Relaxed structures: In0.3125Ga0.6875As/In0.3125Al0.375Ga0.3125As on In0.3125Ga0.6875As(110)

Each layer is strained to the substrate's lattice, and an alloy is one quasirandom cell.

Bulk In0.3125Al0.375Ga0.3125As, strained in its (110) plane (6 Al, 16 As, 5 Ga and 5 In atoms), relaxed in r2SCAN+rVV10:
32
Lattice="8.184 0 0 0 11.574 0 0 0 8.1901" pbc="T T T"
As 6.235 4.25 1.024
As 2.042 10.178 1.025
Al 0 0.002 1.05
Ga 4.092 0 1.053
As 1.947 4.318 1.139
In 4.098 5.782 1.06
Al 8.182 5.788 1.055
As 6.142 10.233 1.133
As 8.171 7.345 2.971
As 0.012 1.423 3.065
As 4.082 1.446 3.056
Al 2.032 2.818 3.055
Al 6.155 2.819 3.056
As 4.1 7.436 3.073
Al 2.028 8.757 3.055
Al 6.153 8.754 3.056
As 2.048 4.227 5.013
As 6.149 10.207 5.015
Ga 4.092 0 5.087
Ga 8.183 0.001 5.085
As 6.139 4.162 5.12
In 4.1 5.788 5.086
In 8.178 5.793 5.087
As 2.031 10.154 5.117
As 4.18 1.339 7.177
As 8.094 1.314 7.166
In 2.032 2.821 7.19
Ga 6.153 2.807 7.181
As 3.997 7.323 7.167
Ga 2.028 8.758 7.181
In 6.159 8.757 7.183
As 0.096 7.235 7.262

A superlattice of the two layers (12 Al, 64 As, 32 Ga and 20 In atoms), relaxed in r2SCAN:
128
Lattice="8.184 0 0 0 11.574 0 0 0 32.7508" pbc="T T T"
As 2.044 10.066 0.931
In 8.165 0.045 1.031
As 6.129 4.302 0.972
In 4.109 0.043 1.066
As 2.056 4.385 1.125
Ga 4.11 5.742 1.064
Ga 8.167 5.741 1.078
As 6.14 10.035 1.231
As 0.011 1.648 3.086
Ga 2.067 2.994 3.143
Ga 6.122 2.981 3.096
As 4.194 7.101 3.102
As 8.085 7.133 3.118
In 2.064 8.6 3.08
As 4.088 1.556 3.205
Ga 6.12 8.578 3.168
As 2.047 4.481 5.078
Ga 4.134 11.57 5.144
In 8.152 11.567 5.11
As 6.136 4.369 5.154
Ga 4.125 5.79 5.159
Ga 8.15 5.793 5.163
As 6.05 10.011 5.162
As 2.144 10.123 5.211
As 4.203 1.457 7.11
As 8.079 1.541 7.184
In 2.068 2.953 7.182
Ga 6.123 2.957 7.168
As 0 7.215 7.185
As 4.092 7.196 7.187
Ga 2.062 8.622 7.164
Ga 6.124 8.607 7.196
As 2.044 10.04 9.149
As 6.12 4.342 9.218
Ga 4.12 5.784 9.213
Ga 8.149 5.784 9.234
In 4.126 0.007 9.274
In 8.147 0.008 9.264
As 2.057 4.448 9.321
As 6.137 9.935 9.261
As 0.007 1.651 11.3
Ga 2.067 3.007 11.31
Ga 6.121 2.986 11.313
As 4.194 7.111 11.259
As 8.081 7.134 11.299
In 2.06 8.6 11.313
Ga 6.121 8.585 11.289
As 4.091 1.554 11.403
In 8.153 0.024 13.335
As 2.048 4.462 13.274
Ga 4.129 5.787 13.306
Ga 8.148 5.788 13.343
As 6.057 10.052 13.258
Ga 4.133 0.016 13.357
As 6.137 4.339 13.392
As 2.137 10.161 13.408
As 4.092 7.301 15.242
As 8.182 7.257 15.335
Ga 6.134 8.685 15.305
As 4.192 1.395 15.393
In 2.053 2.903 15.364
Ga 6.138 2.898 15.411
Ga 2.051 8.693 15.37
As 8.088 1.449 15.494
As 6.14 10.124 17.323
As 6.228 4.296 17.443
In 4.107 5.824 17.391
Al 8.164 5.83 17.374
As 2.043 10.153 17.378
Ga 4.11 11.535 17.388
Al 8.165 11.537 17.418
As 1.946 4.379 17.506
As 8.171 7.362 19.306
As 0.003 1.394 19.422
As 4.087 1.421 19.386
Al 2.027 2.803 19.372
Al 6.154 2.804 19.42
As 4.096 7.455 19.419
Al 2.026 8.769 19.418
Al 6.15 8.763 19.354
As 2.047 4.209 21.337
As 6.149 10.207 21.329
Ga 4.092 0 21.431
Ga 8.182 0 21.448
In 4.096 5.78 21.417
In 8.18 5.785 21.407
As 6.138 4.158 21.469
As 2.03 10.155 21.476
As 4.179 1.344 23.512
As 8.091 1.319 23.514
In 2.031 2.827 23.529
Ga 6.151 2.812 23.529
As 3.994 7.305 23.514
Ga 2.029 8.746 23.526
In 6.156 8.742 23.501
As 0.097 7.222 23.59
As 2.042 10.175 25.547
As 6.237 4.253 25.557
In 4.099 5.784 25.619
Al 8.182 5.789 25.586
Ga 4.094 11.567 25.563
Al 8.179 11.564 25.569
As 1.946 4.317 25.672
As 6.139 10.219 25.653
As 8.171 7.359 27.495
As 0.011 1.403 27.578
As 4.083 1.434 27.562
Al 2.03 2.804 27.58
Al 6.156 2.807 27.572
As 4.097 7.448 27.633
Al 2.027 8.766 27.577
Al 6.151 8.762 27.599
As 2.048 4.244 29.516
As 6.137 4.2 29.596
In 8.181 5.803 29.606
As 6.146 10.179 29.594
Ga 4.094 11.564 29.586
Ga 8.182 11.564 29.603
In 4.096 5.801 29.651
As 2.037 10.13 29.652
As 4.191 1.411 31.599
As 8.084 1.424 31.586
In 2.047 2.887 31.721
Ga 6.135 2.883 31.66
Ga 2.043 8.671 31.689
As 0.092 7.187 31.822
As 4.001 7.202 31.841
In 6.141 8.686 31.76
